Relaxed structures from a DFT study of these cases:
- Cl on W's site in W (Im-3m)
- interstitial Cl in W (Im-3m)

They can include metastable forms and reference structures, such as a clean host or a free molecule. Learned potentials proposed many of the starting structures, and made any amorphous part.

A periodic cell (1 Cl and 216 W atoms), relaxed in r2SCAN:
217
Lattice="-9.507 9.507 9.507 9.507 -9.507 9.507 9.507 9.507 -9.507" pbc="T T T"
W 11.091 7.912 -7.901
W 7.888 11.106 -7.889
W 6.324 6.324 -6.323
W 9.509 6.338 -6.336
W 9.473 9.493 -6.303
W 4.768 4.767 -4.767
W 7.929 4.754 -4.754
W 11.091 4.756 -4.755
W 14.254 4.754 -4.754
W 4.746 7.925 -4.747
W 7.913 7.918 -4.74
W 4.745 11.095 -4.745
W 7.908 11.092 -4.73
W 9.511 3.172 -3.172
W 12.672 3.172 -3.172
W 3.17 6.344 -3.172
W 6.338 6.338 -3.162
W 9.506 6.337 -3.166
W 3.165 9.509 -3.165
W 6.33 9.504 -3.161
W 9.502 9.503 -3.155
W 3.166 12.678 -3.166
W 6.331 12.673 -3.161
W 7.936 1.589 -1.59
W 11.091 1.589 -1.588
W 14.247 1.589 -1.59
W 4.755 4.753 -1.583
W 7.925 4.754 -1.585
W 11.091 4.756 -1.585
W 1.584 7.922 -1.584
W 4.75 7.921 -1.582
W 7.919 7.919 -1.58
W 1.584 11.094 -1.582
W 4.75 11.09 -1.581
W 7.918 11.088 -1.578
W 1.584 14.265 -1.58
W 4.756 14.255 -1.586
W 6.422 0 0
W 9.523 0.003 0
W 12.66 0.003 0
W 15.761 0 0
Cl 1.584 0.792 0
W 3.191 3.18 0
W 6.351 3.169 0
W 9.511 3.171 0
W 12.672 3.171 0
W 15.832 3.169 0
W 0.004 6.333 0
W 3.165 6.333 0
W 6.336 6.335 0
W 9.506 6.336 0
W 0.002 9.505 0
W 3.167 9.505 0
W 6.333 9.504 0
W 9.504 9.502 0
W 0 12.676 0
W 3.169 12.676 0
W 6.336 12.674 0
W 3.176 15.834 0
W 7.94 -1.588 1.591
W 11.091 -1.582 1.586
W 14.243 -1.588 1.591
W 4.788 1.599 1.618
W 7.936 1.589 1.59
W 11.091 1.589 1.588
W 14.247 1.589 1.59
W 1.584 4.764 1.592
W 4.755 4.753 1.583
W 7.925 4.754 1.585
W 11.091 4.756 1.585
W -1.581 7.921 1.582
W 1.584 7.922 1.584
W 4.75 7.921 1.582
W 7.919 7.919 1.58
W -1.581 11.09 1.581
W 1.584 11.094 1.582
W 4.75 11.09 1.581
W 7.918 11.088 1.578
W -1.587 14.255 1.586
W 1.584 14.265 1.58
W 4.756 14.255 1.586
W 1.584 1.721 1.944
W 3.167 -3.169 3.171
W 6.352 -3.183 3.184
W 9.511 -3.165 3.165
W 12.672 -3.165 3.165
W 3.203 -0.014 3.203
W 6.361 -0.001 3.183
W 9.513 0.003 3.174
W 12.67 0.003 3.174
W 15.821 -0.001 3.183
W -0.043 3.216 3.238
W 3.212 3.216 3.238
W 6.352 3.173 3.179
W 9.511 3.172 3.172
W 12.672 3.172 3.172
W 15.831 3.173 3.179
W -0.001 6.344 3.172
W 3.17 6.344 3.172
W 6.338 6.338 3.162
W 9.506 6.337 3.166
W -3.161 9.504 3.161
W 0.003 9.509 3.165
W 3.165 9.509 3.165
W 6.33 9.504 3.161
W 9.502 9.503 3.155
W -3.162 12.673 3.161
W 0.003 12.678 3.166
W 3.166 12.678 3.166
W 6.331 12.673 3.161
W 7.908 -4.74 4.74
W -1.577 7.925 4.747
W 4.746 7.925 4.747
W 7.913 7.918 4.74
W -1.576 11.095 4.745
W 1.584 11.095 4.749
W 4.745 11.095 4.745
W 7.908 11.092 4.73
W 1.584 -1.585 4.767
W 4.763 -1.589 4.767
W 7.93 -1.582 4.76
W 11.091 -1.582 4.755
W 1.584 1.584 4.837
W 4.768 1.585 4.777
W 7.931 1.588 4.762
W 11.091 1.588 4.758
W -1.599 4.767 4.767
W 1.584 4.768 4.778
W 4.768 4.767 4.767
W 7.929 4.754 4.754
W 11.091 4.756 4.755
W 14.254 4.754 4.754
W 1.584 7.925 4.752
W 3.17 -3.17 6.341
W 6.338 -3.169 6.344
W 9.506 -3.163 6.335
W 6.346 -0.003 6.346
W 9.51 0.002 6.342
W 6.345 3.166 6.346
W 9.51 3.171 6.341
W -3.155 6.324 6.323
W 0.004 6.342 6.342
W 3.165 6.342 6.342
W 6.324 6.324 6.323
W 9.509 6.338 6.336
W -6.304 9.493 6.303
W -3.146 9.506 6.324
W 0.006 9.51 6.333
W 3.163 9.51 6.333
W 6.315 9.506 6.324
W 9.473 9.493 6.303
W -3.155 12.68 6.328
W 6.324 12.68 6.328
W 3.174 -0.004 6.352
W -0.006 3.173 6.355
W 3.175 3.173 6.355
W 4.751 -4.753 7.922
W 7.921 -4.754 7.924
W 11.091 -4.742 7.915
W 1.584 -1.586 7.927
W 4.757 -1.588 7.927
W 7.926 -1.586 7.925
W 1.584 1.581 7.939
W 4.758 1.581 7.929
W 7.926 1.583 7.926
W -1.58 4.749 7.926
W 4.749 4.749 7.926
W 7.92 4.748 7.921
W 1.584 4.753 7.928
W -4.685 7.876 7.879
W -1.567 7.919 7.916
W 1.584 7.925 7.921
W 4.736 7.919 7.916
W 7.854 7.876 7.879
W 11.091 7.912 7.901
W -4.719 11.106 7.889
W 7.888 11.106 7.889
W 9.485 -6.327 9.507
W 3.17 -3.171 9.507
W 6.34 -3.172 9.507
W 3.172 -0.005 9.507
W 6.343 -0.003 9.507
W -0.001 3.166 9.507
W 3.17 3.166 9.507
W 6.339 3.167 9.507
W -3.145 6.323 9.507
W 0.005 6.338 9.507
W 3.164 6.338 9.507
W 6.314 6.323 9.507
W 9.5 6.327 9.507
W -5.978 9.37 9.507
W 9.147 9.37 9.507
W 4.751 -4.753 11.092
W 7.921 -4.754 11.089
W 1.584 -1.586 11.087
W 4.757 -1.588 11.087
W 1.584 1.581 11.075
W 4.758 1.581 11.085
W -1.58 4.749 11.088
W 4.749 4.749 11.088
W 1.584 4.753 11.086
W -4.685 7.876 11.134
W 7.854 7.876 11.134
W 3.17 -3.17 12.673
W 6.338 -3.169 12.669
W 3.174 -0.004 12.662
W -0.006 3.173 12.659
W 3.175 3.173 12.659
W 1.584 -1.585 14.247
W 4.763 -1.589 14.247
W 1.584 1.584 14.177
W 4.768 1.585 14.237
W 1.584 4.768 14.236
W 3.167 -3.169 15.843
W -0.043 3.216 15.776
W 3.212 3.216 15.776
W 1.584 1.721 17.07

A periodic cell (1 Cl and 215 W atoms), relaxed in r2SCAN:
216
Lattice="-9.507 9.507 9.507 9.507 -9.507 9.507 9.507 9.507 -9.507" pbc="T T T"
W 7.909 7.922 -7.909
W 7.916 11.08 -7.916
W 6.346 6.348 -6.346
W 9.507 6.338 -6.34
W 6.339 9.506 -6.339
W 9.507 9.476 -6.299
W 6.337 12.675 -6.337
W 4.754 4.752 -4.754
W 7.925 4.756 -4.757
W 11.089 4.756 -4.757
W 4.755 7.921 -4.755
W 4.754 11.088 -4.754
W 7.919 7.919 -4.739
W 6.336 3.169 -3.17
W 9.507 3.17 -3.17
W 12.677 3.169 -3.17
W 3.17 6.338 -3.17
W 6.336 6.336 -3.172
W 9.507 6.336 -3.166
W 3.169 9.509 -3.169
W 6.336 9.506 -3.167
W 3.168 12.682 -3.168
W 4.756 1.587 -1.588
W 7.922 1.584 -1.585
W 11.092 1.584 -1.585
W 14.258 1.587 -1.588
W 1.589 4.758 -1.589
W 4.753 4.752 -1.583
W 7.921 4.752 -1.585
W 11.093 4.752 -1.585
W 1.584 7.922 -1.584
W 4.753 7.922 -1.585
W 7.922 7.922 -1.583
W 1.584 11.092 -1.584
W 4.753 11.094 -1.585
W 1.583 14.258 -1.583
W 6.339 0 0
W 9.507 -0.001 0
W 12.675 0 0
Cl 0 0.549 0
W 0 3.249 0
W 3.17 3.163 0
W 6.339 3.169 0
W 9.507 3.168 0
W 12.675 3.169 0
W 15.844 3.163 0
W 0 6.344 0
W 3.17 6.339 0
W 6.337 6.337 0
W 9.507 6.337 0
W 0 9.511 0
W 3.168 9.507 0
W 6.337 9.507 0
W 0 12.686 0
W 3.168 12.676 0
W 0 15.872 0
W 1.598 -1.585 1.598
W 4.768 -1.588 1.588
W 7.924 -1.585 1.585
W 11.09 -1.585 1.585
W 14.246 -1.588 1.588
W 1.591 1.573 1.591
W 4.756 1.587 1.588
W 7.922 1.584 1.585
W 11.092 1.584 1.585
W 14.258 1.587 1.588
W -1.589 4.758 1.589
W 1.589 4.758 1.589
W 4.753 4.752 1.583
W 7.921 4.752 1.585
W 11.093 4.752 1.585
W -1.584 7.922 1.584
W 1.584 7.922 1.584
W 4.753 7.922 1.585
W 7.922 7.922 1.583
W -1.584 11.092 1.584
W 1.584 11.092 1.584
W 4.753 11.094 1.585
W -1.583 14.258 1.583
W 1.583 14.258 1.583
W 3.161 -3.159 3.161
W 6.335 -3.171 3.171
W 9.507 -3.17 3.17
W 12.679 -3.171 3.171
W 3.168 -0.001 3.168
W 6.339 -0.001 3.171
W 9.507 0 3.17
W 12.674 -0.001 3.171
W 0 3.163 3.17
W 3.17 3.168 3.17
W 6.336 3.169 3.17
W 9.507 3.17 3.17
W 12.677 3.169 3.17
W -3.17 6.338 3.17
W 0 6.339 3.17
W 3.17 6.338 3.17
W 6.336 6.336 3.172
W 9.507 6.336 3.166
W -3.169 9.509 3.169
W 0 9.507 3.168
W 3.169 9.509 3.169
W 6.336 9.506 3.167
W -3.168 12.682 3.168
W 0 12.676 3.168
W 3.168 12.682 3.168
W 7.919 7.919 4.739
W 4.753 -4.755 4.753
W 7.923 -4.755 4.754
W 11.09 -4.755 4.754
W 1.588 -1.588 4.768
W 4.752 -1.586 4.752
W 7.922 -1.585 4.754
W 11.092 -1.585 4.754
W -1.588 1.587 4.756
W 1.588 1.587 4.756
W 4.753 1.581 4.753
W 7.922 1.587 4.754
W 11.092 1.587 4.754
W -4.754 4.752 4.754
W -1.583 4.752 4.753
W 1.583 4.752 4.753
W 4.754 4.752 4.754
W 7.925 4.756 4.757
W 11.089 4.756 4.757
W -4.755 7.921 4.755
W -1.585 7.922 4.753
W 1.585 7.922 4.753
W 4.755 7.921 4.755
W -4.754 11.088 4.754
W -1.585 11.094 4.753
W 1.585 11.094 4.753
W 4.754 11.088 4.754
W 3.171 -3.171 6.335
W 6.337 -3.169 6.337
W 9.507 -3.168 6.337
W 0 0 6.339
W 3.171 -0.001 6.339
W 6.338 0.002 6.338
W 9.507 0 6.338
W -3.17 3.169 6.336
W 0 3.169 6.339
W 3.17 3.169 6.336
W 6.339 3.175 6.339
W 9.507 3.169 6.339
W -6.346 6.348 6.346
W -3.172 6.336 6.336
W 0 6.337 6.337
W 3.172 6.336 6.336
W 6.346 6.348 6.346
W 9.507 6.338 6.34
W -6.339 9.506 6.339
W -3.167 9.506 6.336
W 0 9.507 6.337
W 3.167 9.506 6.336
W 6.339 9.506 6.339
W 9.507 9.476 6.299
W -6.337 12.675 6.337
W 6.337 12.675 6.337
W 4.754 -4.755 7.923
W 7.918 -4.749 7.918
W 1.585 -1.585 7.924
W 4.754 -1.585 7.922
W 7.923 -1.585 7.923
W -1.585 1.584 7.922
W 1.585 1.584 7.922
W 4.754 1.587 7.922
W 7.923 1.585 7.923
W -4.757 4.756 7.925
W -1.585 4.752 7.921
W 1.585 4.752 7.921
W 4.757 4.756 7.925
W 7.924 4.751 7.924
W -7.909 7.922 7.909
W -4.739 7.919 7.919
W -1.583 7.922 7.922
W 1.583 7.922 7.922
W 4.739 7.919 7.919
W 7.909 7.922 7.909
W -7.916 11.08 7.916
W 7.916 11.08 7.916
W 3.17 -3.17 9.507
W 6.337 -3.168 9.507
W 0 -0.001 9.507
W 3.17 0 9.507
W 6.338 0 9.507
W -3.17 3.17 9.507
W 0 3.168 9.507
W 3.17 3.17 9.507
W 6.339 3.169 9.507
W -6.34 6.338 9.507
W -3.166 6.336 9.507
W 0 6.337 9.507
W 3.166 6.336 9.507
W 6.34 6.338 9.507
W -6.299 9.476 9.507
W 6.299 9.476 9.507
W 4.754 -4.755 11.09
W 1.585 -1.585 11.09
W 4.754 -1.585 11.092
W -1.585 1.584 11.092
W 1.585 1.584 11.092
W 4.754 1.587 11.092
W -4.757 4.756 11.089
W -1.585 4.752 11.093
W 1.585 4.752 11.093
W 4.757 4.756 11.089
W 3.171 -3.171 12.679
W 0 0 12.675
W 3.171 -0.001 12.674
W -3.17 3.169 12.677
W 0 3.169 12.675
W 3.17 3.169 12.677
W 1.588 -1.588 14.246
W -1.588 1.587 14.258
W 1.588 1.587 14.258
W 0 3.163 15.844
